Relaxed crystal structures

Ba3Ta4TcO15 (P4/mbm), relaxed in r2SCAN:
{"group": "P4/mbm", "cell": {"a": 12.625, "c": 3.958}, "sites": [["Ba", "2a", 0, 0, 0], ["Ba", "4g", 0.1647, 0.6647, 0], ["Tc", "2c", 0, 0.5, 0.5], ["Ta", "8j", 0.0748, 0.2155, 0.5], ["O", "2d", 0, 0.5, 0], ["O", "4h", 0.281, 0.781, 0.5], ["O", "8i", 0.0805, 0.2056, 0], ["O", "8j", 0.3423, 0.0059, 0.5], ["O", "8j", 0.1413, 0.0661, 0.5]]}

Ba3Ta4TcO15 (P4/mbm), relaxed in HSE06:
{"group": "P4/mbm", "cell": {"a": 12.595, "c": 3.964}, "sites": [["Ba", "2a", 0, 0, 0], ["Ba", "4g", 0.1626, 0.6626, 0], ["Tc", "2c", 0, 0.5, 0.5], ["Ta", "8j", 0.0751, 0.2151, 0.5], ["O", "2d", 0, 0.5, 0], ["O", "4h", 0.2812, 0.7812, 0.5], ["O", "8i", 0.0799, 0.205, 0], ["O", "8j", 0.3423, 0.0059, 0.5], ["O", "8j", 0.1409, 0.0662, 0.5]]}

KSrTaTcO6 (Cmmm), relaxed in r2SCAN:
{"group": "Cmmm", "cell": {"a": 15.91, "b": 7.964, "c": 3.971}, "sites": [["Tc", "4g", 0.1249, 0, 0], ["Ta", "4g", 0.3722, 0, 0], ["Sr", "4j", 0, 0.2411, 0.5], ["K", "4f", 0.25, 0.25, 0.5], ["O", "2a", 0, 0, 0], ["O", "2b", 0.5, 0, 0], ["O", "4g", 0.2514, 0, 0], ["O", "8p", 0.1199, 0.2531, 0], ["O", "4h", 0.1205, 0, 0.5], ["O", "4h", 0.3817, 0, 0.5]]}

K5Sr4Ta5Tc4O27 (P4/mmm), relaxed in r2SCAN:
{"group": "P4/mmm", "cell": {"a": 11.968, "c": 3.985}, "sites": [["Tc", "4j", 0.1618, 0.1618, 0], ["Ta", "4n", 0.1635, 0.5, 0], ["Ta", "1c", 0.5, 0.5, 0], ["K", "1b", 0, 0, 0.5], ["K", "4m", 0.3201, 0, 0.5], ["Sr", "4k", 0.3203, 0.3203, 0.5], ["O", "4l", 0.1672, 0, 0], ["O", "8p", 0.1735, 0.3376, 0], ["O", "2f", 0, 0.5, 0], ["O", "4n", 0.3357, 0.5, 0], ["O", "4k", 0.1716, 0.1716, 0.5], ["O", "4o", 0.1766, 0.5, 0.5], ["O", "1d", 0.5, 0.5, 0.5]]}

K2TaTcO5F (Cmmm), relaxed in r2SCAN:
{"group": "Cmmm", "cell": {"a": 16.36, "b": 7.914, "c": 3.937}, "sites": [["Tc", "4g", 0.1168, 0, 0], ["Ta", "4g", 0.3818, 0, 0], ["K", "4j", 0, 0.2371, 0.5], ["K", "4f", 0.25, 0.25, 0.5], ["O", "2a", 0, 0, 0], ["O", "2b", 0.5, 0, 0], ["F", "4g", 0.2505, 0, 0], ["O", "8p", 0.1243, 0.2555, 0], ["O", "4h", 0.1244, 0, 0.5], ["O", "4h", 0.3713, 0, 0.5]]}

K3Ta2TcO8F (Cmmm), relaxed in r2SCAN:
{"group": "Cmmm", "cell": {"a": 24.563, "b": 7.918, "c": 3.947}, "sites": [["Tc", "4g", 0.0772, 0, 0], ["Ta", "4g", 0.2579, 0, 0], ["Ta", "4g", 0.4203, 0, 0], ["K", "4j", 0, 0.2409, 0.5], ["K", "8q", 0.1616, 0.2378, 0.5], ["O", "2a", 0, 0, 0], ["O", "2b", 0.5, 0, 0], ["F", "4g", 0.1676, 0, 0], ["O", "4g", 0.333, 0, 0], ["O", "8p", 0.0826, 0.2542, 0], ["O", "4e", 0.25, 0.25, 0], ["O", "4h", 0.0822, 0, 0.5], ["O", "4h", 0.2489, 0, 0.5], ["O", "4h", 0.4152, 0, 0.5]]}

K2RuTaO6 (Cmmm), relaxed in r2SCAN:
{"group": "Cmmm", "cell": {"a": 15.728, "b": 7.877, "c": 3.937}, "sites": [["Ru", "4g", 0.124, 0, 0], ["Ta", "4g", 0.3742, 0, 0], ["K", "4j", 0, 0.2436, 0.5], ["K", "4f", 0.25, 0.25, 0.5], ["O", "2a", 0, 0, 0], ["O", "2b", 0.5, 0, 0], ["O", "4g", 0.2469, 0, 0], ["O", "8p", 0.1252, 0.2489, 0], ["O", "4h", 0.1245, 0, 0.5], ["O", "4h", 0.374, 0, 0.5]]}

TaMoO4 (P2/c), relaxed in r2SCAN:
{"group": "P2/c", "cell": {"a": 4.766, "b": 5.796, "c": 5.072, "beta": 88.95}, "sites": [["Mo", "2f", 0.5, 0.6364, 0.25], ["Ta", "2e", 0, 0.1595, 0.25], ["O", "4g", 0.2214, 0.8864, 0.4207], ["O", "4g", 0.2537, 0.3709, 0.4088]]}

TaMoO4 (P2/c), relaxed in r2SCAN:
{"group": "P2/c", "cell": {"a": 4.833, "b": 5.82, "c": 4.899, "beta": 87.45}, "sites": [["Mo", "2f", 0.5, 0.615, 0.25], ["Ta", "2e", 0, 0.1565, 0.25], ["O", "4g", 0.2252, 0.8829, 0.41], ["O", "4g", 0.2465, 0.3643, 0.4173]]}

K3Ta2TcO8F (Cmmm), relaxed in r2SCAN:
{"group": "Cmmm", "cell": {"a": 5.61, "b": 16.829, "c": 4.028}, "sites": [["Tc", "2a", 0, 0, 0], ["Ta", "4i", 0, 0.3344, 0], ["K", "2c", 0.5, 0, 0.5], ["K", "4j", 0, 0.1677, 0.5], ["F", "2d", 0, 0, 0.5], ["O", "4j", 0, 0.3342, 0.5], ["O", "8p", 0.2488, 0.0827, 0], ["O", "4e", 0.25, 0.25, 0]]}

K3Ta2TcO8F (Cmcm), relaxed in r2SCAN:
{"group": "Cmcm", "cell": {"a": 5.668, "b": 9.825, "c": 28.044}, "sites": [["K", "4c", 0, -0.0015, 0.25], ["K", "8f", 0, 0.3341, 0.3294], ["K", "8f", 0, 0.6664, 0.4187], ["K", "4a", 0, 0, 0.5], ["Tc", "8f", 0, 0.6611, 0.3012], ["Ta", "8f", 0, -0.0024, 0.3778], ["Ta", "8f", 0, 0.3326, 0.4589], ["O", "4c", 0, 0.5242, 0.25], ["F", "8g", 0.2397, 0.7486, 0.25], ["O", "8f", 0, 0.836, 0.337], ["O", "16h", 0.2527, 0.5835, 0.3364], ["O", "8f", 0, 0.1681, 0.4182], ["O", "16h", 0.2499, 0.9177, 0.4182], ["O", "4b", 0, 0.5, 0.5], ["O", "8d", 0.25, 0.25, 0.5]]}

K3Ta2TcO8F (P4/mmm), relaxed in r2SCAN:
{"group": "P4/mmm", "cell": {"a": 3.956, "c": 24.468}, "sites": [["Tc", "2g", 0, 0, 0.0773], ["Ta", "2g", 0, 0, 0.2563], ["Ta", "2g", 0, 0, 0.419], ["K", "1c", 0.5, 0.5, 0], ["K", "2h", 0.5, 0.5, 0.1596], ["K", "2h", 0.5, 0.5, 0.3358], ["K", "1d", 0.5, 0.5, 0.5], ["O", "1a", 0, 0, 0], ["O", "1b", 0, 0, 0.5], ["F", "2g", 0, 0, 0.1706], ["O", "2g", 0, 0, 0.3342], ["O", "4i", 0, 0.5, 0.0834], ["O", "4i", 0, 0.5, 0.2512], ["O", "4i", 0, 0.5, 0.4173]]}
